Relaxed point defects in Ca4Ta6O19 (I23)

Each is one defect in a periodic cell, named by the atoms that it adds and removes. Nearby atoms may have rearranged, and its site needn't be the most stable one. Unless it was free, the lattice is the bulk crystal's, which may come from another functional.

One interstitial Fe atom (Ca16FeO76Ta24, charge +4, atomic moments summing to 1.9 μB), loosely relaxed in r2SCAN:
117
Lattice="-9.2573 -9.2573 0 -9.2573 0 -9.2573 0 -9.2573 -9.2573" pbc="T T T"
Ca -16.812 -17.281 -17.163
O -13.96 -13.83 -17.211
Ca -10.655 -10.518 -17.132
O -9.131 -6.718 -15.784
O -9.486 -11.908 -15.565
Ca -15.134 -12.595 -15.29
O -9.267 -9.324 -15.201
Ca -12.587 -15.154 -15.131
O -11.224 -7.693 -14.161
O -7.287 -10.908 -14.06
O -17.334 -14.15 -13.957
O -10.553 -13.861 -13.952
Ta -9.29 -10.859 -13.928
O -13.895 -10.547 -13.891
Ta -6.172 -9.36 -13.873
Ta -9.243 -7.793 -13.947
O -7.313 -7.689 -13.882
O -13.892 -17.208 -13.838
O -13.967 -13.859 -13.804
Ta -12.364 -9.249 -13.81
O -11.233 -10.864 -13.676
Ca -15.249 -15.391 -12.721
O -9.231 -9.274 -12.674
Ca -12.521 -12.559 -12.646
Ta -9.176 -13.888 -12.446
Ta -9.404 -4.778 -12.37
O -9.052 -11.919 -12.299
O -9.484 -6.709 -12.295
O -15.427 -9.477 -11.906
O -6.265 -9.268 -11.888
O -12.313 -9.076 -11.868
O -3.037 -9.011 -11.849
Ca -16.141 -11.687 -11.652
O -10.831 -13.666 -11.338
O -7.666 -4.765 -11.335
O -10.958 -4.447 -11.286
O -7.711 -14.132 -11.204
Ca -10.511 -17.197 -10.861
O -4.549 -11.131 -10.858
O -13.798 -11.291 -10.791
O -14.102 -7.274 -10.794
O -4.712 -7.139 -10.776
Ca -7.993 -10.478 -10.679
Ta -13.931 -9.214 -10.726
Ta -4.685 -9.123 -10.743
Ca -10.593 -7.929 -10.5
O -13.11 -13.885 -10.158
Ta -11.05 -13.778 -9.476
O -6.682 -12.21 -9.471
O -11.984 -6.2 -9.455
O -6.433 -3.311 -9.539
O -9.308 -5.967 -9.417
O -11.711 -15.728 -9.272
O -9.409 -15.18 -9.312
Ta -7.728 -13.764 -9.267
O -9.37 -12.697 -9.281
Ta -4.643 -12.287 -9.32
O -9.229 -9.245 -9.294
Ta -7.789 -4.699 -9.302
Ta -10.849 -4.615 -9.307
O -9.281 -3.41 -9.27
O -12.564 -9.338 -9.208
O -3.392 -9.326 -9.21
O -15.11 -9.182 -9.162
O -5.921 -9.078 -9.212
Ta -13.939 -6.118 -9.186
Ta -13.808 -12.273 -9.073
O -6.549 -6.224 -9.059
Ta -4.621 -6.178 -9.053
O -11.951 -3.009 -9.095
O -6.675 -15.432 -9.049
O -11.837 -12.149 -8.797
O -0.579 -8.402 -8.604
Fe -10.316 -16.1 -8.026
Ca -7.88 -8.01 -8.011
Ca -10.473 -10.468 -7.886
O -4.686 -4.62 -7.825
O -4.901 -11.222 -7.689
Ta -4.602 -9.294 -7.664
Ta -13.746 -9.23 -7.641
O -13.709 -7.252 -7.608
O -14.106 -11.213 -7.538
O -4.335 -7.277 -7.537
O -10.853 -14.392 -7.368
O -7.71 -4.455 -7.354
O -7.694 -13.66 -7.295
O -10.91 -4.857 -7.338
O -3.033 -9.512 -6.567
O -6.238 -9.07 -6.586
O -12.212 -9.439 -6.526
O -15.381 -9.12 -6.55
O -9.055 -6.601 -6.313
Ta -9.326 -4.623 -6.261
Ta -9.268 -13.847 -6.183
O -9.538 -11.958 -6.186
O -9.202 -9.288 -5.942
Ca -6.028 -3.456 -5.93
Ca -3.397 -5.932 -5.709
O -11.232 -7.609 -4.834
O -7.291 -10.885 -4.674
Ta -9.241 -7.703 -4.75
O -1.352 -4.759 -4.69
O -7.974 -4.594 -4.711
Ta -9.36 -10.777 -4.557
Ta -6.187 -9.246 -4.649
O -4.631 -7.965 -4.596
Ta -12.352 -9.169 -4.539
O -4.715 -4.618 -4.527
O -4.618 -1.262 -4.535
O -11.285 -10.854 -4.386
O -7.299 -7.673 -4.399
O -9.396 -9.225 -3.385
Ca -3.467 -3.21 -3.319
O -9.079 -12.057 -3.156
Ca -5.926 -5.98 -3.23
O -9.439 -6.576 -3.136
O -4.71 -4.585 -1.262

One interstitial Fe atom (Ca16FeO76Ta24, charge +2), loosely relaxed in r2SCAN:
117
Lattice="-9.2573 -9.2573 0 -9.2573 0 -9.2573 0 -9.2573 -9.2573" pbc="T T T"
Ca -16.933 -17.313 -17.231
O -13.951 -13.837 -17.204
Ca -10.591 -10.439 -17.18
O -9.104 -6.728 -15.676
O -9.478 -11.915 -15.553
Ca -15.19 -12.598 -15.267
O -9.271 -9.324 -15.179
Ca -12.584 -15.141 -15.147
O -7.284 -10.911 -14.077
O -11.228 -7.694 -14.124
O -17.322 -14.087 -13.947
O -10.56 -13.877 -13.948
Ta -9.292 -10.858 -13.915
O -13.901 -10.543 -13.872
Ta -6.174 -9.357 -13.878
Ta -9.234 -7.776 -13.942
O -13.889 -17.216 -13.834
O -13.964 -13.853 -13.808
Ta -12.352 -9.265 -13.815
O -7.299 -7.703 -13.801
O -11.243 -10.883 -13.671
Ca -15.26 -15.363 -12.703
O -9.242 -9.289 -12.659
Ca -12.543 -12.564 -12.592
Ta -9.186 -13.894 -12.431
Ta -9.371 -4.763 -12.387
O -9.046 -11.92 -12.296
O -9.463 -6.694 -12.282
O -15.444 -9.448 -11.899
O -6.268 -9.328 -11.886
O -12.305 -9.09 -11.865
O -3.033 -9.02 -11.848
Ca -16.193 -11.633 -11.59
O -10.824 -13.65 -11.323
O -7.644 -4.756 -11.331
O -10.944 -4.446 -11.294
O -7.668 -14.101 -11.245
O -4.541 -11.15 -10.853
O -13.822 -11.279 -10.798
Ta -4.689 -9.142 -10.753
O -14.083 -7.276 -10.804
O -4.763 -7.161 -10.816
Ca -10.468 -17.202 -10.732
Ta -13.921 -9.219 -10.723
Ca -8.004 -10.508 -10.648
Ca -10.588 -7.915 -10.5
O -13.153 -13.861 -10.208
O -6.699 -12.244 -9.476
O -11.975 -6.183 -9.462
O -6.461 -3.28 -9.517
O -9.384 -15.113 -9.355
Ta -11.027 -13.81 -9.434
O -9.294 -5.97 -9.393
O -11.772 -15.719 -9.302
Ta -7.798 -13.825 -9.282
O -9.37 -12.627 -9.259
Ta -4.699 -12.299 -9.308
O -9.235 -9.237 -9.28
Ta -7.772 -4.727 -9.297
Ta -10.851 -4.576 -9.315
O -9.278 -3.408 -9.287
O -12.566 -9.313 -9.208
O -3.408 -9.319 -9.216
O -15.111 -9.191 -9.167
O -5.931 -9.109 -9.22
Ta -13.935 -6.121 -9.19
O -6.656 -15.442 -9.066
Ta -13.814 -12.276 -9.066
O -6.532 -6.224 -9.088
Ta -4.558 -6.184 -9.11
O -11.975 -3.016 -9.106
O -11.857 -12.136 -8.846
O -0.453 -8.566 -8.734
Fe -10.327 -16.102 -7.992
Ca -7.89 -7.986 -8.006
Ca -10.461 -10.518 -7.903
O -4.685 -4.621 -7.85
O -4.914 -11.223 -7.674
Ta -4.607 -9.289 -7.669
Ta -13.763 -9.216 -7.639
O -4.368 -7.275 -7.555
O -13.681 -7.246 -7.604
O -14.118 -11.21 -7.531
O -10.888 -14.278 -7.352
O -7.693 -13.694 -7.308
O -10.904 -4.855 -7.34
O -7.709 -4.465 -7.349
O -3.041 -9.498 -6.564
O -15.397 -9.091 -6.554
O -6.245 -9.071 -6.583
O -12.225 -9.455 -6.529
O -9.052 -6.608 -6.299
Ta -9.329 -4.625 -6.253
Ta -9.286 -13.907 -6.231
O -9.499 -11.971 -6.183
O -9.202 -9.291 -5.954
Ca -6.028 -3.452 -5.93
Ca -3.349 -5.911 -5.772
O -11.234 -7.61 -4.849
O -7.283 -10.886 -4.661
Ta -9.25 -7.713 -4.724
O -1.34 -4.762 -4.685
O -7.98 -4.591 -4.709
Ta -9.348 -10.792 -4.591
Ta -6.185 -9.231 -4.643
O -4.63 -7.972 -4.59
Ta -12.343 -9.173 -4.533
O -4.688 -4.622 -4.548
O -4.613 -1.264 -4.532
O -11.278 -10.86 -4.394
O -7.292 -7.654 -4.407
O -9.379 -9.229 -3.401
Ca -3.445 -3.224 -3.306
Ca -5.914 -5.968 -3.237
O -9.093 -12.029 -3.135
O -9.433 -6.58 -3.124
O -4.703 -4.594 -1.265

One interstitial P atom (Ca16O76PTa24, charge -1), loosely relaxed in r2SCAN:
117
Lattice="-9.2573 -9.2573 0 -9.2573 0 -9.2573 0 -9.2573 -9.2573" pbc="T T T"
Ca -10.659 -10.41 -17.251
Ca -17.24 -17.204 -17.23
O -13.76 -13.952 -17.244
O -9.497 -11.834 -15.541
O -9.064 -6.495 -15.488
Ca -12.608 -15.166 -15.221
O -9.277 -9.175 -15.216
Ca -15.259 -12.541 -15.021
O -7.305 -10.785 -14.176
O -11.283 -7.616 -14.147
O -13.887 -17.216 -13.853
O -10.523 -13.802 -13.883
Ta -9.263 -10.734 -13.906
Ta -12.373 -9.253 -13.931
Ta -6.193 -9.198 -13.891
Ta -9.311 -7.634 -13.932
O -13.863 -13.887 -13.837
O -17.177 -13.789 -13.819
O -13.902 -10.519 -13.836
O -11.247 -10.835 -13.741
O -7.31 -7.628 -13.681
O -9.329 -9.196 -12.657
Ca -12.487 -12.592 -12.595
Ca -15.11 -15.203 -12.479
Ta -9.201 -13.826 -12.316
O -8.988 -11.82 -12.329
O -9.482 -6.566 -12.309
Ta -9.193 -4.59 -12.29
O -6.242 -9.532 -11.938
O -15.487 -9.436 -11.851
O -3.05 -9.113 -11.901
O -12.279 -9.042 -11.939
O -7.623 -14.047 -11.224
O -10.744 -13.527 -11.226
O -7.602 -4.853 -11.217
O -10.853 -4.455 -11.218
O -4.416 -11.363 -10.943
O -13.678 -11.276 -10.869
Ca -10.352 -17.348 -10.823
Ta -4.633 -9.398 -10.812
Ta -13.839 -9.3 -10.803
O -4.851 -7.426 -10.762
O -14.075 -7.317 -10.847
Ca -10.523 -7.97 -10.581
O -13.874 -13.971 -10.528
Ca -17.087 -10.662 -10.473
Ca -7.915 -10.603 -10.502
O -11.777 -15.496 -10.048
O -6.543 -12.307 -9.488
O -11.853 -6.277 -9.475
O -6.549 -3.094 -9.434
O -9.169 -15.141 -9.298
Ta -13.822 -12.444 -9.294
O -6.044 -9.455 -9.283
O -18.423 -9.328 -9.313
O -12.592 -9.288 -9.261
Ta -10.758 -4.643 -9.26
O -9.221 -3.401 -9.293
Ta -10.737 -13.927 -9.213
Ta -7.641 -13.864 -9.193
O -9.207 -12.6 -9.217
Ta -4.56 -12.387 -9.245
O -3.527 -9.566 -9.2
O -15.143 -9.307 -9.248
O -9.258 -9.282 -9.242
Ta -4.546 -6.314 -9.194
Ta -13.818 -6.245 -9.235
O -9.222 -5.949 -9.243
Ta -7.656 -4.687 -9.214
O -11.882 -12.302 -9.119
O -6.575 -6.255 -9.059
O -6.559 -15.484 -9.014
O -11.863 -3.022 -9.04
P -2.307 -7.03 -8.479
Ca -7.929 -7.967 -7.96
O -4.515 -4.73 -7.974
Ca -10.512 -10.66 -7.941
O -14.065 -11.299 -7.67
Ta -4.867 -9.409 -7.691
Ta -13.887 -9.341 -7.712
O -4.909 -11.398 -7.573
O -4.961 -7.477 -7.581
O -13.627 -7.341 -7.643
O -10.847 -4.844 -7.279
O -7.637 -4.383 -7.263
O -10.773 -13.726 -7.227
O -7.599 -13.633 -7.239
O -12.251 -9.507 -6.606
O -3.165 -9.421 -6.629
O -15.471 -9.018 -6.623
O -6.422 -9.339 -6.516
O -9.03 -6.538 -6.258
O -9.308 -11.781 -6.167
Ta -9.274 -4.519 -6.171
Ta -9.238 -13.768 -6.13
Ca -3.582 -6.05 -5.983
O -9.214 -9.224 -5.866
Ca -5.96 -3.277 -5.87
O -11.247 -7.652 -4.837
Ta -12.352 -9.275 -4.654
O -4.672 -7.961 -4.658
Ta -9.261 -7.641 -4.719
O -7.96 -4.531 -4.656
O -4.649 -1.259 -4.695
O -7.292 -10.878 -4.579
Ta -6.215 -9.241 -4.557
O -4.658 -4.647 -4.613
O -1.217 -4.505 -4.582
Ta -9.249 -10.764 -4.512
O -11.234 -10.856 -4.392
O -7.279 -7.62 -4.413
O -9.282 -9.183 -3.332
Ca -3.248 -3.401 -3.344
Ca -5.929 -5.915 -3.232
O -9.429 -6.535 -3.095
O -9.099 -11.872 -2.902
O -4.598 -4.679 -1.257

One interstitial P atom (Ca16O76PTa24, charge +1), loosely relaxed in r2SCAN:
117
Lattice="-9.2573 -9.2573 0 -9.2573 0 -9.2573 0 -9.2573 -9.2573" pbc="T T T"
O -13.802 -13.912 -17.239
Ca -10.415 -10.593 -17.163
Ca -16.201 -16.2 -16.205
O -9.504 -11.933 -15.463
O -9.149 -6.606 -15.437
Ca -12.543 -15.103 -15.254
Ca -15.263 -12.541 -15.143
O -9.465 -9.336 -15.106
O -7.326 -10.877 -14.078
O -11.302 -7.685 -14.017
O -17.275 -13.901 -13.932
O -13.961 -13.938 -13.925
O -10.554 -13.92 -13.918
O -13.949 -10.576 -13.915
Ta -12.394 -9.309 -13.868
Ta -9.335 -7.781 -13.92
Ta -9.33 -10.854 -13.833
Ta -6.204 -9.353 -13.753
O -7.302 -7.686 -13.834
O -13.911 -17.227 -13.72
O -11.285 -10.914 -13.574
Ca -12.66 -12.624 -12.574
O -9.212 -9.291 -12.571
Ca -15.14 -15.273 -12.523
Ta -9.28 -13.91 -12.371
Ta -9.263 -4.699 -12.397
O -9.475 -6.648 -12.311
O -9.065 -11.939 -12.243
O -15.564 -9.501 -11.935
O -12.416 -9.087 -11.894
O -6.251 -9.457 -11.819
O -2.934 -9.015 -11.827
O -7.637 -14.062 -11.297
O -10.905 -13.651 -11.286
O -7.67 -4.84 -11.27
O -10.868 -4.451 -11.265
O -13.73 -11.256 -10.888
O -14.174 -7.289 -10.898
O -4.394 -11.237 -10.831
Ca -17.157 -10.892 -10.766
Ta -14.015 -9.277 -10.806
O -4.817 -7.316 -10.82
Ta -4.573 -9.287 -10.727
Ca -10.382 -17.059 -10.56
O -13.84 -13.92 -10.559
Ca -7.961 -10.573 -10.562
Ca -10.572 -7.978 -10.609
O -11.886 -15.498 -9.479
O -9.3 -15.094 -9.47
O -6.583 -12.311 -9.458
O -11.876 -6.278 -9.476
O -6.588 -3.122 -9.508
Ta -13.819 -6.19 -9.352
Ta -7.733 -13.883 -9.336
Ta -10.828 -13.837 -9.323
Ta -13.899 -12.362 -9.293
O -9.276 -9.262 -9.283
O -12.75 -9.206 -9.263
O -9.258 -5.93 -9.285
Ta -7.705 -4.718 -9.276
Ta -10.795 -4.598 -9.313
O -9.249 -3.367 -9.313
O -9.275 -12.559 -9.196
Ta -4.603 -12.356 -9.203
O -15.406 -9.313 -9.245
O -5.869 -9.278 -9.22
O -3.327 -9.291 -9.2
Ta -4.573 -6.2 -9.237
O -6.542 -15.358 -9.11
O -11.919 -12.231 -9.084
O -6.582 -6.269 -9.061
O -11.874 -2.993 -9.03
P -16.993 -9.264 -8.41
Ca -10.491 -10.609 -7.969
Ca -7.953 -7.98 -7.981
O -4.616 -4.642 -7.993
O -14.107 -11.238 -7.69
Ta -4.613 -9.28 -7.66
O -13.844 -7.269 -7.662
O -4.854 -11.26 -7.616
Ta -13.793 -9.308 -7.618
O -4.391 -7.305 -7.631
O -10.905 -14.119 -7.345
O -7.693 -13.858 -7.292
O -10.844 -4.841 -7.327
O -7.672 -4.425 -7.314
O -3.006 -9.54 -6.575
O -6.267 -9.069 -6.626
O -12.277 -9.436 -6.544
O -15.3 -9.092 -6.463
O -9.488 -11.925 -6.268
O -9.041 -6.616 -6.281
Ta -9.363 -13.883 -6.216
Ta -9.265 -4.64 -6.209
O -9.289 -9.262 -5.973
Ca -5.988 -3.332 -5.986
Ca -3.341 -5.947 -5.904
O -11.256 -7.617 -4.866
O -7.342 -10.863 -4.842
Ta -9.341 -10.8 -4.656
Ta -6.229 -9.268 -4.661
O -4.667 -8.018 -4.668
Ta -9.277 -7.723 -4.699
O -1.34 -4.661 -4.665
O -7.997 -4.626 -4.654
O -4.672 -4.618 -4.66
Ta -12.36 -9.174 -4.492
O -4.613 -1.27 -4.514
O -11.283 -10.844 -4.439
O -7.309 -7.66 -4.449
O -9.296 -9.26 -3.415
Ca -5.987 -5.924 -3.379
Ca -3.363 -3.32 -3.336
O -9.128 -11.964 -3.112
O -9.458 -6.613 -3.076
O -4.55 -4.617 -1.288
O -8.96 -9.258 -0.298

One interstitial P atom (Ca16O76PTa24, charge +3), loosely relaxed in r2SCAN:
117
Lattice="-9.2573 -9.2573 0 -9.2573 0 -9.2573 0 -9.2573 -9.2573" pbc="T T T"
O -17.998 -17.877 -18.171
O -14.703 -14.008 -17.623
Ca -10.311 -10.073 -17.026
Ca -16.198 -16.216 -16.045
O -9.457 -11.877 -15.492
O -9.11 -6.591 -15.331
Ca -12.552 -15.424 -15.189
Ca -15.243 -12.597 -15.109
O -9.38 -9.304 -15.046
O -7.284 -10.895 -14.051
O -11.263 -7.687 -14.047
O -13.874 -17.289 -13.911
O -13.893 -14.057 -13.942
O -13.867 -10.609 -13.943
Ta -12.324 -9.343 -13.927
O -17.255 -13.879 -13.827
O -10.538 -13.799 -13.833
Ta -9.247 -10.844 -13.825
Ta -6.156 -9.319 -13.828
Ta -9.325 -7.735 -13.789
O -7.266 -7.678 -13.795
O -11.221 -10.908 -13.608
Ca -12.508 -12.665 -12.69
O -9.16 -9.288 -12.532
Ca -15.202 -15.205 -12.45
Ta -9.122 -13.857 -12.286
Ta -9.208 -4.617 -12.273
O -9.065 -11.911 -12.164
O -9.461 -6.607 -12.225
O -15.431 -9.555 -11.96
O -3.042 -9.166 -11.957
O -6.191 -9.4 -11.895
O -12.241 -9.054 -11.938
Ca -11.52 -16.264 -11.549
O -10.83 -13.891 -11.213
O -7.657 -4.832 -11.166
O -10.853 -4.437 -11.172
O -7.62 -14.183 -11.128
O -4.498 -11.314 -10.989
O -13.557 -11.304 -10.91
Ta -13.803 -9.36 -10.874
O -14.222 -7.352 -10.946
Ta -4.555 -9.329 -10.78
O -4.625 -7.318 -10.849
O -13.902 -13.956 -10.568
Ca -17.1 -10.397 -10.586
Ca -7.969 -10.391 -10.61
Ca -10.605 -7.929 -10.467
P -8.311 -16.666 -9.801
O -6.743 -12.149 -9.595
O -6.607 -3.038 -9.46
O -11.933 -15.496 -9.386
Ta -13.921 -12.426 -9.359
Ta -4.76 -12.382 -9.427
Ta -13.889 -6.297 -9.431
O -12.009 -6.194 -9.402
O -9.185 -15.344 -9.277
O -15.115 -9.481 -9.348
O -5.899 -9.261 -9.271
O -12.622 -9.069 -9.304
Ta -10.837 -13.908 -9.215
O -3.369 -9.491 -9.235
O -9.281 -9.228 -9.205
O -9.288 -5.89 -9.203
Ta -10.802 -4.55 -9.222
Ta -7.75 -4.637 -9.166
O -9.302 -3.297 -9.188
O -6.942 -15.889 -9.11
Ta -7.554 -13.839 -9.141
O -9.204 -12.809 -9.117
O -11.889 -12.358 -9.084
O -6.628 -6.259 -9.078
Ta -4.668 -6.266 -9.14
O -12.139 -3.205 -8.98
O -4.64 -4.677 -7.997
Ca -7.954 -7.95 -7.92
Ca -10.515 -10.514 -7.847
Ta -13.959 -9.358 -7.787
O -4.946 -11.392 -7.693
O -13.972 -11.288 -7.699
Ta -4.677 -9.463 -7.711
O -4.452 -7.416 -7.651
O -13.94 -7.233 -7.695
O -10.898 -14.189 -7.256
O -7.687 -13.905 -7.186
O -10.919 -4.866 -7.237
O -7.682 -4.436 -7.243
O -12.307 -9.357 -6.657
O -3.013 -9.517 -6.627
O -6.26 -9.156 -6.627
O -15.439 -9.146 -6.585
O -9.412 -11.942 -6.246
O -9.097 -6.577 -6.2
Ta -9.397 -13.871 -6.094
Ta -9.359 -4.583 -6.129
Ca -5.908 -3.338 -5.958
O -9.348 -9.291 -5.93
Ca -3.385 -6.076 -5.927
O -7.277 -10.907 -4.853
Ta -12.336 -9.378 -4.706
Ta -6.16 -9.289 -4.652
O -4.618 -8.05 -4.668
Ta -9.216 -7.753 -4.674
O -11.252 -7.695 -4.653
O -4.639 -4.691 -4.692
O -4.62 -1.351 -4.66
Ta -9.212 -10.833 -4.575
O -7.968 -4.589 -4.595
O -1.32 -4.588 -4.554
O -11.21 -10.929 -4.484
O -7.253 -7.684 -4.497
O -9.127 -9.306 -3.381
Ca -5.971 -5.949 -3.401
Ca -3.289 -3.446 -3.394
O -9.431 -6.554 -3.171
O -9.053 -11.9 -2.946
O -4.667 -4.701 -1.413

One interstitial P atom (Ca16O76PTa24, charge +5), loosely relaxed in r2SCAN:
117
Lattice="-9.2573 -9.2573 0 -9.2573 0 -9.2573 0 -9.2573 -9.2573" pbc="T T T"
O -13.835 -13.837 -17.256
Ca -10.404 -10.548 -17.104
Ca -16.418 -16.337 -16.495
O -9.41 -11.918 -15.541
O -9.158 -6.606 -15.462
Ca -12.571 -15.051 -15.278
Ca -15.22 -12.515 -15.214
O -9.411 -9.341 -15.16
O -13.931 -17.702 -14.717
O -7.265 -11.01 -14.134
O -7.164 -7.761 -14.121
O -10.578 -13.827 -13.962
Ta -9.29 -7.801 -13.959
O -17.253 -13.872 -13.933
O -14.015 -13.912 -13.865
Ta -9.296 -10.877 -13.882
O -13.886 -10.603 -13.868
Ta -6.226 -9.483 -13.857
Ta -12.378 -9.339 -13.916
O -11.223 -7.716 -13.914
O -11.231 -10.906 -13.7
Ca -15.509 -15.208 -12.696
Ca -12.564 -12.566 -12.713
O -9.002 -9.316 -12.665
Ta -9.371 -13.891 -12.408
O -9.187 -6.633 -12.352
Ta -9.403 -4.678 -12.401
O -9.086 -11.929 -12.278
O -12.471 -18.057 -12.041
O -6.238 -9.286 -11.987
O -15.373 -9.439 -11.863
O -12.224 -9.262 -11.872
Ca -16.284 -11.546 -11.469
O -7.697 -14.046 -11.339
O -10.951 -13.638 -11.301
O -7.707 -4.604 -11.269
O -10.924 -4.535 -11.253
O -4.474 -11.06 -10.789
Ta -13.757 -9.292 -10.806
O -13.979 -7.346 -10.837
O -4.998 -7.103 -10.775
Ca -10.747 -16.939 -10.746
O -13.949 -11.314 -10.671
Ta -4.672 -9.081 -10.742
Ca -7.986 -10.549 -10.644
Ca -10.442 -7.857 -10.531
O -5.672 -4.423 -9.873
O -12.183 -15.26 -9.569
O -9.38 -15.148 -9.482
O -6.61 -12.3 -9.452
Ta -7.768 -13.859 -9.425
O -11.884 -6.236 -9.378
Ta -13.813 -6.089 -9.364
O -9.246 -6.004 -9.429
O -6.557 -15.367 -9.252
Ta -10.838 -13.88 -9.302
O -9.299 -12.57 -9.264
Ta -4.639 -12.279 -9.259
O -9.253 -9.3 -9.314
O -3.324 -9.026 -9.294
Ta -7.747 -4.858 -9.301
Ta -10.815 -4.537 -9.25
O -15.173 -9.175 -9.171
O -5.916 -9.203 -9.218
O -9.21 -3.475 -9.216
O -11.996 -12.25 -9.1
O -12.641 -9.239 -9.15
Ta -4.841 -6.127 -9.052
O -11.881 -2.945 -9.124
Ta -13.873 -12.234 -8.891
O -6.756 -6.48 -8.818
O -6.755 -2.193 -8.83
O -8.422 -0.29 -8.699
P -16.281 -9.986 -8.429
Ca -10.455 -10.674 -8.045
Ca -7.997 -8.169 -7.845
O -4.784 -11.179 -7.675
Ta -4.608 -9.217 -7.707
O -13.918 -7.217 -7.684
O -4.549 -4.575 -7.729
Ta -13.63 -9.13 -7.473
O -4.468 -7.234 -7.533
O -10.845 -14.071 -7.351
O -7.684 -13.933 -7.364
O -13.912 -11.131 -7.374
O -7.612 -4.436 -7.365
O -10.838 -4.821 -7.325
O -15.794 -9.497 -6.988
O -11.97 -9.49 -6.653
O -3.001 -9.434 -6.608
O -6.182 -9.139 -6.547
O -9.092 -6.61 -6.306
Ta -9.194 -4.621 -6.254
Ta -9.259 -13.856 -6.217
O -9.373 -11.904 -6.232
O -9.155 -9.272 -5.938
Ca -3.259 -5.894 -5.829
Ca -5.976 -3.538 -5.833
O -11.364 -7.608 -4.946
Ta -9.416 -7.691 -4.743
O -1.332 -4.699 -4.677
O -8.017 -4.634 -4.691
Ta -9.327 -10.786 -4.61
Ta -12.276 -9.373 -4.635
Ta -6.211 -9.184 -4.59
O -11.315 -11.019 -4.523
O -7.309 -10.845 -4.539
O -4.623 -8.02 -4.54
O -4.662 -4.728 -4.523
O -7.395 -7.718 -4.369
O -4.601 -1.363 -4.446
O -9.705 -9.227 -3.466
Ca -5.989 -6.019 -3.271
Ca -3.465 -3.33 -3.249
O -9.174 -11.954 -3.078
O -9.527 -6.591 -3.112
O -4.562 -4.558 -1.33

One interstitial P atom (Ca16O76PTa24, atomic moments summing to 0.6 μB), loosely relaxed in r2SCAN:
117
Lattice="-9.2573 -9.2573 0 -9.2573 0 -9.2573 0 -9.2573 -9.2573" pbc="T T T"
Ca -10.646 -10.444 -17.256
Ca -17.26 -17.245 -17.195
O -13.795 -13.974 -17.245
O -9.467 -11.853 -15.548
O -9.032 -6.533 -15.49
Ca -12.629 -15.179 -15.22
O -9.253 -9.191 -15.221
Ca -15.311 -12.6 -15.062
O -7.295 -10.795 -14.115
O -11.265 -7.637 -14.098
O -17.252 -13.764 -13.915
O -10.506 -13.842 -13.938
Ta -9.255 -10.743 -13.919
Ta -12.375 -9.25 -13.902
Ta -9.288 -7.648 -13.928
O -13.895 -17.204 -13.801
O -13.901 -13.906 -13.835
O -11.243 -10.831 -13.775
O -13.892 -10.551 -13.837
Ta -6.197 -9.189 -13.845
O -7.302 -7.614 -13.642
Ca -12.542 -12.547 -12.665
O -9.313 -9.215 -12.658
Ca -15.03 -15.245 -12.39
Ta -9.15 -13.836 -12.406
Ta -9.194 -4.6 -12.373
O -9.032 -11.858 -12.336
O -9.464 -6.565 -12.314
O -6.215 -9.466 -11.888
O -12.274 -9.068 -11.92
O -3.012 -9.1 -11.883
O -15.477 -9.508 -11.842
O -7.6 -14.067 -11.27
O -10.814 -13.571 -11.309
O -7.613 -4.794 -11.28
O -10.857 -4.465 -11.261
O -13.63 -11.296 -10.85
O -4.391 -11.327 -10.892
Ca -10.355 -17.304 -10.802
Ta -4.594 -9.361 -10.78
Ta -13.83 -9.318 -10.772
O -14.076 -7.343 -10.84
O -4.702 -7.385 -10.68
Ca -10.476 -7.95 -10.616
O -13.776 -13.969 -10.458
Ca -17.141 -10.676 -10.514
Ca -7.891 -10.596 -10.468
O -11.697 -15.425 -9.575
O -6.534 -12.338 -9.485
O -11.824 -6.28 -9.488
O -6.528 -3.075 -9.463
Ta -10.638 -13.58 -9.388
O -9.192 -15.038 -9.32
Ta -13.838 -12.436 -9.275
O -9.147 -12.442 -9.347
O -6.008 -9.457 -9.272
O -18.443 -9.32 -9.334
O -9.202 -5.91 -9.275
Ta -7.66 -4.668 -9.265
Ta -10.746 -4.596 -9.327
O -9.225 -3.351 -9.327
Ta -7.585 -13.972 -9.24
Ta -4.586 -12.409 -9.245
O -3.476 -9.482 -9.165
O -15.154 -9.331 -9.237
O -12.6 -9.285 -9.232
O -9.193 -9.186 -9.247
Ta -13.747 -6.267 -9.244
O -6.533 -6.191 -9.168
Ta -4.508 -6.306 -9.053
O -6.547 -15.541 -9.048
O -11.868 -12.156 -9.031
O -11.868 -3.026 -9.039
P -2.278 -7.199 -8.231
Ca -7.804 -7.893 -7.989
Ca -10.519 -10.38 -7.873
O -4.479 -4.716 -7.903
Ta -13.933 -9.352 -7.687
Ta -4.861 -9.425 -7.66
O -4.874 -11.398 -7.571
O -14.096 -11.301 -7.63
O -5.114 -7.476 -7.559
O -13.647 -7.342 -7.644
O -10.804 -14.009 -7.422
O -7.688 -13.633 -7.311
O -10.849 -4.856 -7.327
O -7.641 -4.403 -7.312
O -12.294 -9.464 -6.58
O -3.168 -9.351 -6.618
O -15.487 -9.008 -6.583
O -6.415 -9.396 -6.503
O -9.008 -6.562 -6.269
Ta -9.338 -13.809 -6.213
O -9.481 -11.842 -6.221
Ta -9.298 -4.551 -6.239
O -9.305 -9.255 -5.907
Ca -5.975 -3.299 -5.86
Ca -3.512 -6.015 -5.841
O -11.262 -7.634 -4.839
Ta -9.289 -7.666 -4.732
O -7.945 -4.553 -4.685
O -1.294 -4.609 -4.663
O -4.656 -1.245 -4.653
O -7.349 -10.903 -4.625
Ta -9.303 -10.783 -4.563
Ta -12.364 -9.27 -4.624
O -4.688 -7.982 -4.618
O -4.684 -4.636 -4.565
Ta -6.221 -9.295 -4.54
O -11.28 -10.876 -4.402
O -7.306 -7.694 -4.416
O -9.331 -9.209 -3.362
Ca -3.288 -3.381 -3.311
Ca -5.918 -5.983 -3.25
O -9.43 -6.542 -3.113
O -9.168 -11.892 -2.958
O -4.576 -4.69 -1.262
